Relaxed structures from a DFT study of these cases:
- a 2-atom Mo cluster on bare α-Al2O3(0001)
- a single Mo adatom on bare α-Al2O3(0001)
- a 3-atom Mo cluster on bare α-Al2O3(0001)
- a 4-atom Mo cluster on bare α-Al2O3(0001)
- a 5-atom Mo cluster on bare α-Al2O3(0001)
- a 6-atom Mo cluster on bare α-Al2O3(0001)

They can include metastable forms and reference structures, such as a clean host or a free molecule. Learned potentials proposed many of the starting structures, and made any amorphous part.

A slab (Al56Mo4O84, net moment 2 μB), relaxed in r2SCAN+rVV10 with the first 35 atoms held:
144
Lattice="12.5758 0 0 -6.2879 10.891 0 0 0 25.3" pbc="T T F"
Al 0.001 0 2
Al 8.085 1.556 2
Al 3.594 3.112 2
Al -0.897 4.668 2
Al 7.187 6.224 2
Al 2.696 7.78 2
Al -1.796 9.336 2
O 11.002 0.59 2.137
O 1.299 1.069 2.137
O 3.871 1.453 2.137
O 6.511 2.146 2.137
O 9.383 2.625 2.137
O -0.621 3.009 2.137
O 2.019 3.702 2.137
O 4.892 4.181 2.137
O 7.464 4.565 2.137
O -2.472 5.258 2.137
O 0.401 5.737 2.137
O 2.972 6.121 2.137
O 5.612 6.814 2.137
O -4.091 7.293 2.137
O -1.519 7.677 2.137
O 1.121 8.369 2.137
O 3.994 8.848 2.137
O 6.565 9.233 2.137
O -3.37 9.925 2.137
O -0.498 10.404 2.137
O 2.074 10.789 2.137
Al 5.39 1.038 3.002
Al 0.899 2.593 3.002
Al 8.984 4.149 3.002
Al 4.492 5.705 3.002
Al 0.001 7.261 3.002
Al -4.49 8.817 3.002
Al 3.594 10.373 3.002
Al 2.699 0.522 3.287
Al 10.78 2.077 3.286
Al 6.286 3.629 3.285
Al 1.798 5.184 3.284
Al -2.69 6.74 3.288
Al 5.388 8.3 3.277
Al 0.897 9.854 3.28
O 4.27 0.05 4.295
O 6.784 0.567 4.28
O 9.599 0.942 4.282
O -0.214 1.625 4.279
O 2.303 2.114 4.285
O 5.099 2.481 4.279
O 7.868 3.183 4.29
O 10.384 3.681 4.289
O 0.612 4.041 4.284
O 3.376 4.724 4.28
O 5.89 5.218 4.273
O 8.693 5.621 4.306
O -1.115 6.285 4.289
O 1.396 6.78 4.263
O 4.211 7.153 4.261
O 6.986 7.838 4.286
O -3.089 8.338 4.291
O -0.289 8.714 4.279
O 2.478 9.406 4.256
O 5.009 9.901 4.281
O -4.778 10.269 4.284
Al 2.694 7.778 5.111
Al 0.003 0.026 5.181
Al 8.081 1.565 5.178
Al 3.597 3.108 5.187
Al -0.889 4.667 5.188
Al 7.159 6.205 5.175
Al -1.785 9.32 5.193
Al -4.477 8.824 5.529
Al 5.383 1.045 5.581
Al 0.904 2.597 5.593
Al 8.991 4.158 5.603
Al 4.477 5.684 5.609
Al -0.001 7.243 5.612
Al 3.595 10.395 5.596
O 8.351 0.126 6.43
O 2.957 6.34 6.432
O 5.809 6.706 6.421
O 1.305 8.268 6.425
O 3.8 8.747 6.394
O 11.202 0.46 6.481
O 1.112 0.976 6.48
O 3.886 1.647 6.494
O 6.67 2.025 6.509
O 9.2 2.533 6.486
O -0.602 3.207 6.499
O 2.198 3.587 6.49
O 4.706 4.061 6.456
O 7.478 4.8 6.488
O -2.292 5.157 6.497
O 0.234 5.625 6.478
O -1.495 7.898 6.486
O 6.598 9.415 6.484
O -3.226 9.785 6.518
O -0.682 10.307 6.485
O 8.292 7.31 6.614
Al 5.362 8.287 7.295
Al 0.917 9.862 7.354
Al 2.694 0.52 7.502
Al 10.778 2.051 7.499
Al 6.268 3.649 7.501
Al 1.828 5.191 7.479
Al -2.642 6.736 7.542
Al 2.676 7.791 7.641
Al 8.111 1.54 7.77
Al 3.602 3.146 7.779
Al -0.872 4.674 7.773
Al 7.141 6.201 7.804
Al -1.74 9.301 7.807
Al 6.265 10.873 7.788
Al -4.456 8.763 8.305
O 4.236 7.335 8.442
O 2.322 9.369 8.498
O 6.975 0.412 8.643
O 9.623 1.091 8.604
O 2.481 2.006 8.632
O 5.112 2.704 8.644
O 7.69 3.075 8.627
O -2.007 3.556 8.632
O 0.648 4.256 8.646
O 3.224 4.679 8.62
O 5.992 5.126 8.609
O 8.695 5.799 8.639
O -1.248 6.191 8.638
O 1.615 6.698 8.634
O 5.108 9.711 8.617
O -4.773 10.426 8.58
O -2.168 10.844 8.621
Al 5.397 1.048 8.713
O -0.395 1.502 8.657
O 6.734 7.769 8.661
O -2.874 8.216 8.65
O -0.179 8.88 8.65
Al 0.901 2.587 8.764
Al 8.992 4.142 8.793
Al 0.001 7.201 9.237
Al 4.473 5.704 9.256
Al 3.597 10.403 9.266
Mo 4.93 8.075 10.264
Mo 1.325 9.193 10.435
Mo 2.201 7.24 10.871
Mo 3.54 9.142 11.681

A slab (Al56Mo4O84, net moment 2 μB), relaxed in r2SCAN+rVV10 with the first 35 atoms held:
144
Lattice="12.5758 0 0 -6.2879 10.891 0 0 0 25.3" pbc="T T F"
Al 0.001 0 2
Al 8.085 1.556 2
Al 3.594 3.112 2
Al -0.897 4.668 2
Al 7.187 6.224 2
Al 2.696 7.78 2
Al -1.796 9.336 2
O 11.002 0.59 2.137
O 1.299 1.069 2.137
O 3.871 1.453 2.137
O 6.511 2.146 2.137
O 9.383 2.625 2.137
O -0.621 3.009 2.137
O 2.019 3.702 2.137
O 4.892 4.181 2.137
O 7.464 4.565 2.137
O -2.472 5.258 2.137
O 0.401 5.737 2.137
O 2.972 6.121 2.137
O 5.612 6.814 2.137
O -4.091 7.293 2.137
O -1.519 7.677 2.137
O 1.121 8.369 2.137
O 3.994 8.848 2.137
O 6.565 9.233 2.137
O -3.37 9.925 2.137
O -0.498 10.404 2.137
O 2.074 10.789 2.137
Al 5.39 1.038 3.002
Al 0.899 2.593 3.002
Al 8.984 4.149 3.002
Al 4.492 5.705 3.002
Al 0.001 7.261 3.002
Al -4.49 8.817 3.002
Al 3.594 10.373 3.002
Al 2.699 0.52 3.279
Al 10.783 2.082 3.279
Al 6.29 3.635 3.287
Al 1.794 5.185 3.286
Al -2.696 6.742 3.289
Al 5.394 8.291 3.283
Al 0.894 9.853 3.286
O 4.296 0.063 4.28
O 6.81 0.554 4.306
O 9.586 0.931 4.284
O -0.227 1.611 4.269
O 2.308 2.12 4.275
O 5.111 2.49 4.283
O 7.867 3.173 4.284
O 10.378 3.67 4.277
O 0.607 4.043 4.281
O 3.381 4.746 4.278
O 5.89 5.237 4.282
O 8.694 5.594 4.277
O -1.115 6.286 4.286
O 1.394 6.78 4.28
O 4.195 7.181 4.306
O 6.969 7.839 4.276
O -3.087 8.335 4.279
O -0.284 8.721 4.291
O 2.487 9.392 4.295
O 4.989 9.9 4.268
O -4.767 10.263 4.258
Al -6.265 10.878 5.122
Al 8.092 1.58 5.202
Al 3.597 3.131 5.169
Al -0.909 4.664 5.186
Al 7.191 6.223 5.184
Al 2.66 7.762 5.193
Al -1.799 9.329 5.182
Al 3.601 10.379 5.504
Al 5.409 1.035 5.577
Al 0.892 2.616 5.608
Al 8.982 4.158 5.595
Al 4.498 5.719 5.6
Al -0.015 7.25 5.601
Al -4.485 8.793 5.615
O 1.102 0.955 6.392
O 6.564 9.449 6.429
O -3.165 9.83 6.431
O 8.441 0.067 6.546
O 11.141 0.461 6.496
O 3.894 1.649 6.467
O 6.697 2.014 6.495
O 9.196 2.53 6.484
O -0.634 3.212 6.457
O 2.218 3.596 6.452
O 4.709 4.087 6.475
O 7.468 4.764 6.483
O -2.302 5.14 6.49
O 0.215 5.631 6.48
O 2.988 6.357 6.494
O 5.787 6.714 6.49
O 8.3 7.167 6.454
O -1.516 7.89 6.485
O 1.289 8.248 6.477
O 3.833 8.871 6.593
O -0.697 10.344 6.552
Al 2.674 0.531 7.31
Al 10.801 2.092 7.483
Al 6.288 3.635 7.484
Al 1.776 5.153 7.502
Al -2.713 6.747 7.497
Al 5.46 8.3 7.538
Al 0.875 9.82 7.537
Al -6.239 10.887 7.66
Al 8.113 1.554 7.816
Al 3.558 3.108 7.757
Al -0.877 4.643 7.775
Al 7.2 6.243 7.772
Al 2.681 7.753 7.812
Al -1.864 9.313 7.792
Al 3.589 10.32 8.156
O -4.698 10.389 8.457
O 6.97 0.442 8.639
O 9.668 1.094 8.607
O -0.319 1.522 8.581
O 2.4 1.972 8.551
O 5.092 2.681 8.605
O 7.69 3.078 8.645
O -2.011 3.541 8.643
O 0.634 4.196 8.602
O 3.197 4.633 8.632
O 6.071 5.115 8.626
O 8.705 5.796 8.641
O -1.304 6.175 8.632
O 1.55 6.651 8.645
O 4.231 7.363 8.638
O 6.83 7.767 8.627
O -2.985 8.218 8.604
O 2.285 9.293 8.615
O 5.208 9.855 8.633
Al 5.391 1.021 8.676
O -0.324 8.907 8.65
O -2.263 10.873 8.724
Al 8.993 4.144 8.789
Al 4.499 5.702 8.791
Al -0.021 7.251 8.823
Al 0.917 2.644 9.334
Al -4.493 8.765 9.301
Mo 2.216 0.329 10.293
Mo 12.088 0.569 10.567
Mo -5.07 9.976 11.82
Mo 0.827 1.681 11.886

A slab (Al56Mo4O84), relaxed in r2SCAN+rVV10 with the first 35 atoms held:
144
Lattice="12.5758 0 0 -6.2879 10.891 0 0 0 25.3" pbc="T T F"
Al 0.001 0 2
Al 8.085 1.556 2
Al 3.594 3.112 2
Al -0.897 4.668 2
Al 7.187 6.224 2
Al 2.696 7.78 2
Al -1.796 9.336 2
O 11.002 0.59 2.137
O 1.299 1.069 2.137
O 3.871 1.453 2.137
O 6.511 2.146 2.137
O 9.383 2.625 2.137
O -0.621 3.009 2.137
O 2.019 3.702 2.137
O 4.892 4.181 2.137
O 7.464 4.565 2.137
O -2.472 5.258 2.137
O 0.401 5.737 2.137
O 2.972 6.121 2.137
O 5.612 6.814 2.137
O -4.091 7.293 2.137
O -1.519 7.677 2.137
O 1.121 8.369 2.137
O 3.994 8.848 2.137
O 6.565 9.233 2.137
O -3.37 9.925 2.137
O -0.498 10.404 2.137
O 2.074 10.789 2.137
Al 5.39 1.038 3.002
Al 0.899 2.593 3.002
Al 8.984 4.149 3.002
Al 4.492 5.705 3.002
Al 0.001 7.261 3.002
Al -4.49 8.817 3.002
Al 3.594 10.373 3.002
Al 2.692 0.514 3.284
Al 10.78 2.071 3.284
Al 6.294 3.629 3.288
Al 1.794 5.189 3.275
Al -2.696 6.744 3.282
Al 5.395 8.302 3.286
Al 0.898 9.857 3.286
O 4.277 0.073 4.287
O 6.791 0.574 4.29
O 9.596 0.932 4.284
O -0.216 1.609 4.279
O 2.295 2.103 4.272
O 5.1 2.515 4.308
O 7.868 3.174 4.287
O 10.379 3.67 4.264
O 0.618 4.04 4.259
O 3.393 4.725 4.287
O 5.891 5.227 4.294
O 8.696 5.601 4.282
O -1.112 6.296 4.255
O 1.417 6.789 4.28
O 4.202 7.158 4.282
O 6.965 7.827 4.296
O -3.094 8.341 4.281
O -0.284 8.72 4.285
O 2.48 9.409 4.276
O 4.996 9.893 4.284
O -4.781 10.257 4.277
Al -0.9 4.67 5.104
Al 8.095 1.562 5.188
Al 3.559 3.088 5.168
Al 7.203 6.209 5.202
Al 2.694 7.812 5.175
Al -1.803 9.342 5.181
Al 6.293 10.88 5.185
Al 4.506 5.718 5.521
Al 5.4 1.048 5.601
Al 0.881 2.564 5.607
Al 8.987 4.144 5.618
Al -0.003 7.285 5.601
Al -4.494 8.813 5.592
Al 3.601 10.382 5.594
O -0.636 3.22 6.425
O 2.219 3.591 6.417
O -2.273 5.171 6.434
O 0.216 5.628 6.386
O 8.379 0.103 6.496
O 11.18 0.477 6.492
O 1.115 0.944 6.456
O 3.888 1.693 6.483
O 6.686 2.052 6.504
O 9.213 2.521 6.481
O 7.479 4.779 6.483
O 3.006 6.3 6.484
O 5.75 6.674 6.522
O 8.301 7.188 6.494
O -1.52 7.888 6.46
O 1.322 8.248 6.472
O 3.806 8.757 6.477
O 6.575 9.425 6.489
O -3.201 9.809 6.49
O -0.678 10.313 6.481
O 4.684 4.224 6.649
Al 1.765 5.178 7.273
Al -2.674 6.737 7.445
Al 2.676 0.523 7.493
Al 10.809 2.087 7.495
Al 5.393 8.296 7.51
Al 0.898 9.841 7.492
Al 6.338 3.63 7.555
Al -0.896 4.659 7.619
Al 0.01 0.022 7.775
Al 8.11 1.567 7.773
Al 3.541 3.083 7.805
Al 7.245 6.189 7.818
Al 2.679 7.778 7.776
Al -1.774 9.317 7.765
Al 4.518 5.643 8.259
O 0.661 4.171 8.428
O 6.976 0.452 8.631
O 9.628 1.153 8.645
O -0.37 1.554 8.62
O 2.407 1.995 8.605
O 5.094 2.692 8.645
O -1.983 3.626 8.62
O 8.794 5.756 8.636
O -1.192 6.195 8.577
O 1.506 6.639 8.59
O 4.205 7.305 8.575
O 6.813 7.734 8.63
O -2.893 8.198 8.63
O -0.258 8.898 8.607
O 5.174 9.782 8.636
O -4.766 10.464 8.64
O -2.191 10.855 8.619
O 7.733 3.08 8.659
O 3.11 4.661 8.682
O 6.098 5.108 8.654
O 2.301 9.294 8.652
Al 5.396 1.033 8.78
Al -4.47 8.808 8.757
Al 3.599 10.377 8.764
Al 9.005 4.113 9.149
Al 0.891 2.552 9.256
Al 0.026 7.347 9.292
Mo 1.402 4.993 10.181
Mo -1.336 5.371 10.526
Mo 0.371 3.958 11.849
Mo -0.011 6.389 11.911

A slab (Al56Mo4O84), relaxed in r2SCAN+rVV10 with the first 35 atoms held:
144
Lattice="12.5758 0 0 -6.2879 10.891 0 0 0 25.3" pbc="T T F"
Al 0.001 0 2
Al 8.085 1.556 2
Al 3.594 3.112 2
Al -0.897 4.668 2
Al 7.187 6.224 2
Al 2.696 7.78 2
Al -1.796 9.336 2
O 11.002 0.59 2.137
O 1.299 1.069 2.137
O 3.871 1.453 2.137
O 6.511 2.146 2.137
O 9.383 2.625 2.137
O -0.621 3.009 2.137
O 2.019 3.702 2.137
O 4.892 4.181 2.137
O 7.464 4.565 2.137
O -2.472 5.258 2.137
O 0.401 5.737 2.137
O 2.972 6.121 2.137
O 5.612 6.814 2.137
O -4.091 7.293 2.137
O -1.519 7.677 2.137
O 1.121 8.369 2.137
O 3.994 8.848 2.137
O 6.565 9.233 2.137
O -3.37 9.925 2.137
O -0.498 10.404 2.137
O 2.074 10.789 2.137
Al 5.39 1.038 3.002
Al 0.899 2.593 3.002
Al 8.984 4.149 3.002
Al 4.492 5.705 3.002
Al 0.001 7.261 3.002
Al -4.49 8.817 3.002
Al 3.594 10.373 3.002
Al 2.701 0.525 3.284
Al 10.776 2.079 3.276
Al 6.288 3.631 3.288
Al 1.799 5.186 3.287
Al -2.693 6.737 3.286
Al 5.383 8.296 3.279
Al 0.902 9.853 3.285
O 4.259 0.043 4.309
O 6.777 0.555 4.281
O 9.59 0.931 4.27
O -0.213 1.628 4.257
O 2.305 2.115 4.279
O 5.095 2.481 4.286
O 7.862 3.182 4.28
O 10.375 3.686 4.271
O 0.617 4.052 4.274
O 3.384 4.732 4.279
O 5.889 5.227 4.279
O 8.691 5.623 4.303
O -1.114 6.293 4.279
O 1.406 6.785 4.285
O 4.208 7.154 4.279
O 6.978 7.835 4.292
O -3.088 8.348 4.3
O -0.278 8.712 4.283
O 2.486 9.393 4.284
O 5.009 9.885 4.271
O -4.778 10.258 4.274
Al 0.002 0.025 5.119
Al 8.072 1.554 5.162
Al 3.594 3.118 5.189
Al -0.898 4.678 5.164
Al 7.158 6.207 5.203
Al 2.705 7.771 5.185
Al -1.762 9.313 5.197
Al -4.497 8.809 5.51
Al 5.375 1.038 5.6
Al 0.922 2.611 5.608
Al 8.978 4.174 5.609
Al 4.486 5.697 5.592
Al 0.017 7.257 5.598
Al 3.576 10.353 5.604
O 11.2 0.471 6.392
O 1.113 0.958 6.433
O 9.197 2.522 6.433
O -0.635 3.239 6.405
O 8.36 0.12 6.462
O 3.867 1.652 6.503
O 6.681 2.034 6.48
O 2.22 3.601 6.457
O 4.716 4.087 6.489
O 7.467 4.803 6.478
O -2.285 5.141 6.499
O 0.225 5.643 6.477
O 2.992 6.329 6.492
O 5.781 6.694 6.489
O -1.497 7.886 6.485
O 1.307 8.265 6.482
O 3.828 8.741 6.471
O 6.607 9.41 6.515
O -0.712 10.306 6.501
O 8.302 7.264 6.562
O -3.313 9.77 6.602
Al 10.778 2.072 7.254
Al 6.302 3.634 7.488
Al 1.799 5.17 7.49
Al -2.661 6.704 7.547
Al 5.374 8.284 7.483
Al 0.93 9.859 7.494
Al 2.659 0.574 7.55
Al -0.016 0.047 7.657
Al 8.109 1.552 7.747
Al 3.57 3.112 7.78
Al -0.863 4.636 7.753
Al 7.203 6.211 7.828
Al 2.705 7.806 7.772
Al -1.777 9.323 7.817
Al -4.452 8.828 8.161
O -0.372 1.64 8.432
O 6.982 0.458 8.632
O 9.678 1.101 8.564
O 2.421 2.034 8.645
O 5.113 2.699 8.629
O 7.725 3.083 8.594
O -2.01 3.502 8.645
O 0.647 4.209 8.582
O 3.2 4.642 8.642
O 1.594 6.676 8.631
O 4.226 7.385 8.649
O 6.797 7.8 8.609
O -2.912 8.205 8.623
O -0.25 8.91 8.648
O 2.322 9.333 8.612
O 5.125 9.878 8.614
O -4.853 10.468 8.646
O -2.203 10.869 8.646
O 6.067 5.114 8.657
O 8.73 5.734 8.652
O -1.263 6.153 8.652
Al 5.397 1.042 8.768
Al 4.492 5.717 8.766
Al 0.018 7.246 8.801
Al 8.991 4.106 9.112
Al 0.916 2.637 9.273
Al 3.513 10.366 9.295
Mo 11.074 1.926 10.178
Mo 5.889 10.321 10.575
Mo 10.584 0.027 11.916
Mo -0.077 1.624 11.863

A slab (Al56Mo4O84), relaxed in PBEsol with the first 35 atoms held:
144
Lattice="12.5758 0 0 -6.2879 10.891 0 0 0 25.3" pbc="T T F"
Al 0.001 0 2
Al 8.085 1.556 2
Al 3.594 3.112 2
Al -0.897 4.668 2
Al 7.187 6.224 2
Al 2.696 7.78 2
Al -1.796 9.336 2
O 11.002 0.59 2.137
O 1.299 1.069 2.137
O 3.871 1.453 2.137
O 6.511 2.146 2.137
O 9.383 2.625 2.137
O -0.621 3.009 2.137
O 2.019 3.702 2.137
O 4.892 4.181 2.137
O 7.464 4.565 2.137
O -2.472 5.258 2.137
O 0.401 5.737 2.137
O 2.972 6.121 2.137
O 5.612 6.814 2.137
O -4.091 7.293 2.137
O -1.519 7.677 2.137
O 1.121 8.369 2.137
O 3.994 8.848 2.137
O 6.565 9.233 2.137
O -3.37 9.925 2.137
O -0.498 10.404 2.137
O 2.074 10.789 2.137
Al 5.39 1.038 3.002
Al 0.899 2.593 3.002
Al 8.984 4.149 3.002
Al 4.492 5.705 3.002
Al 0.001 7.261 3.002
Al -4.49 8.817 3.002
Al 3.594 10.373 3.002
Al 2.696 0.521 3.289
Al 10.783 2.081 3.292
Al 6.293 3.637 3.3
Al 1.795 5.186 3.298
Al -2.698 6.739 3.298
Al 5.394 8.291 3.295
Al 0.897 9.852 3.297
O 4.298 0.062 4.29
O 6.81 0.553 4.318
O 9.59 0.932 4.294
O -0.225 1.614 4.277
O 2.315 2.119 4.289
O 5.108 2.491 4.293
O 7.861 3.167 4.301
O 10.377 3.668 4.287
O 0.611 4.045 4.292
O 3.378 4.751 4.287
O 5.889 5.235 4.292
O 8.694 5.591 4.285
O -1.115 6.292 4.295
O 1.394 6.786 4.292
O 4.199 7.181 4.316
O 6.968 7.837 4.286
O -3.092 8.326 4.281
O -0.285 8.733 4.31
O 2.484 9.395 4.302
O 4.989 9.898 4.275
O -4.764 10.262 4.264
Al -6.264 10.877 5.135
Al 8.1 1.571 5.23
Al 3.596 3.146 5.191
Al -0.909 4.666 5.197
Al 7.191 6.219 5.202
Al 2.667 7.77 5.212
Al -1.818 9.316 5.188
Al 5.407 1.042 5.545
Al 3.605 10.376 5.522
Al 0.894 2.615 5.623
Al 8.979 4.157 5.612
Al 4.501 5.725 5.618
Al -0.008 7.256 5.619
Al -4.495 8.787 5.631
O 1.105 0.954 6.405
O 6.554 9.445 6.437
O -3.162 9.82 6.428
O 11.144 0.466 6.516
O 3.911 1.634 6.505
O 6.67 2.001 6.536
O 9.191 2.529 6.508
O -0.632 3.213 6.473
O 2.223 3.587 6.481
O 4.706 4.095 6.492
O 7.466 4.762 6.505
O -2.3 5.143 6.506
O 0.221 5.633 6.498
O 2.987 6.354 6.515
O 5.79 6.715 6.518
O 8.303 7.162 6.471
O -1.508 7.905 6.5
O 1.289 8.259 6.504
O 8.449 0.069 6.566
O 3.832 8.859 6.601
O -0.698 10.413 6.635
Al 2.667 0.513 7.327
Al 10.803 2.095 7.505
Al 6.284 3.643 7.53
Al 1.783 5.157 7.527
Al -2.714 6.744 7.523
Al 5.469 8.3 7.574
Al 0.894 9.823 7.597
Al -6.239 10.879 7.688
Al 3.559 3.108 7.81
Al -0.872 4.644 7.796
Al 7.206 6.25 7.809
Al 2.69 7.756 7.837
Al -1.875 9.301 7.83
Al 8.122 1.551 7.875
Al 3.597 10.326 8.188
Al 5.396 0.995 8.33
O -4.697 10.363 8.445
O -0.302 1.526 8.607
O 2.392 1.97 8.613
O 5.102 2.665 8.608
O 0.641 4.211 8.634
O -2.985 8.2 8.636
O 6.977 0.438 8.674
O 9.686 1.103 8.651
O 7.689 3.082 8.682
O -1.996 3.536 8.672
O 3.191 4.633 8.678
O 6.084 5.114 8.672
O 8.712 5.802 8.678
O -1.308 6.171 8.659
O 1.565 6.649 8.681
O 4.238 7.373 8.675
O 6.839 7.771 8.678
O -0.323 8.91 8.685
O 2.299 9.29 8.664
O 5.21 9.844 8.663
O -2.277 10.88 8.707
Al 9.002 4.145 8.799
Al 4.504 5.704 8.799
Al -0.016 7.248 8.828
Al 0.906 2.666 9.391
Al -4.477 8.774 9.378
Mo 2.302 0.3 10.234
Mo 12.158 0.661 10.568
Mo 0.88 1.673 11.946
Mo -4.967 10.155 11.89

A slab (Al56Mo4O84), relaxed in rev-vdW-DF2 with the first 35 atoms held:
144
Lattice="12.5758 0 0 -6.2879 10.891 0 0 0 25.3" pbc="T T F"
Al 0.001 0 2
Al 8.085 1.556 2
Al 3.594 3.112 2
Al -0.897 4.668 2
Al 7.187 6.224 2
Al 2.696 7.78 2
Al -1.796 9.336 2
O 11.002 0.59 2.137
O 1.299 1.069 2.137
O 3.871 1.453 2.137
O 6.511 2.146 2.137
O 9.383 2.625 2.137
O -0.621 3.009 2.137
O 2.019 3.702 2.137
O 4.892 4.181 2.137
O 7.464 4.565 2.137
O -2.472 5.258 2.137
O 0.401 5.737 2.137
O 2.972 6.121 2.137
O 5.612 6.814 2.137
O -4.091 7.293 2.137
O -1.519 7.677 2.137
O 1.121 8.369 2.137
O 3.994 8.848 2.137
O 6.565 9.233 2.137
O -3.37 9.925 2.137
O -0.498 10.404 2.137
O 2.074 10.789 2.137
Al 5.39 1.038 3.002
Al 0.899 2.593 3.002
Al 8.984 4.149 3.002
Al 4.492 5.705 3.002
Al 0.001 7.261 3.002
Al -4.49 8.817 3.002
Al 3.594 10.373 3.002
Al 2.7 0.52 3.298
Al 10.782 2.082 3.297
Al 6.29 3.634 3.308
Al 1.795 5.185 3.305
Al -2.696 6.742 3.307
Al 5.394 8.29 3.303
Al 0.895 9.854 3.305
O 4.293 0.065 4.298
O 6.811 0.552 4.325
O 9.588 0.933 4.304
O -0.229 1.613 4.288
O 2.307 2.119 4.294
O 5.112 2.491 4.305
O 7.865 3.176 4.301
O 10.38 3.668 4.296
O 0.609 4.044 4.301
O 3.379 4.745 4.3
O 5.89 5.234 4.304
O 8.695 5.596 4.297
O -1.117 6.286 4.302
O 1.396 6.778 4.299
O 4.199 7.181 4.327
O 6.968 7.839 4.295
O -3.086 8.332 4.296
O -0.281 8.719 4.306
O 2.483 9.393 4.314
O 4.988 9.897 4.288
O -4.765 10.264 4.277
Al -6.266 10.877 5.146
Al 8.09 1.583 5.222
Al 3.597 3.129 5.197
Al -0.908 4.666 5.207
Al 7.191 6.223 5.212
Al 2.663 7.763 5.219
Al -1.794 9.329 5.201
Al 3.598 10.376 5.538
Al 5.409 1.033 5.621
Al 0.892 2.617 5.633
Al 8.982 4.161 5.626
Al 4.499 5.717 5.635
Al -0.013 7.25 5.631
Al -4.485 8.792 5.643
O 1.102 0.958 6.429
O 11.14 0.467 6.536
O 3.883 1.653 6.508
O 6.702 2.022 6.53
O 9.198 2.53 6.518
O -0.633 3.21 6.495
O 2.214 3.592 6.5
O 4.71 4.083 6.52
O 7.466 4.764 6.523
O -2.3 5.144 6.526
O 0.22 5.629 6.514
O 2.985 6.35 6.534
O 5.788 6.716 6.534
O 8.302 7.167 6.494
O -1.515 7.884 6.518
O 1.29 8.25 6.514
O 6.557 9.444 6.46
O -3.162 9.83 6.46
O 8.432 0.067 6.587
O 3.832 8.86 6.626
O -0.692 10.327 6.573
Al 2.672 0.526 7.341
Al 10.794 2.097 7.516
Al 6.288 3.634 7.526
Al 1.78 5.158 7.54
Al -2.711 6.748 7.537
Al 5.463 8.297 7.588
Al 0.868 9.822 7.573
Al -6.239 10.879 7.708
Al 3.558 3.1 7.813
Al -0.879 4.649 7.815
Al 7.202 6.246 7.826
Al -1.858 9.313 7.826
Al 8.104 1.558 7.857
Al 2.682 7.756 7.856
Al 3.586 10.325 8.227
O -4.693 10.373 8.482
O -0.305 1.526 8.637
O 6.965 0.443 8.706
O 9.666 1.106 8.668
O 2.397 1.967 8.652
O 5.092 2.685 8.679
O 7.684 3.075 8.713
O -2.003 3.538 8.699
O 0.634 4.215 8.659
O 3.191 4.625 8.701
O 6.076 5.111 8.691
O 8.708 5.798 8.706
O -1.306 6.173 8.693
O 1.556 6.652 8.708
O 4.23 7.367 8.704
O 6.834 7.769 8.703
O -2.973 8.213 8.655
O -0.323 8.915 8.713
O 2.277 9.294 8.677
O 5.206 9.848 8.691
O -2.258 10.868 8.784
Al 5.392 1.031 8.887
Al 8.995 4.142 8.879
Al 4.498 5.699 8.876
Al -0.021 7.253 8.903
Al 0.907 2.672 9.404
Al -4.473 8.765 9.386
Mo 2.268 0.295 10.306
Mo 12.12 0.68 10.614
Mo 0.855 1.711 11.998
Mo -5.029 10.155 11.965
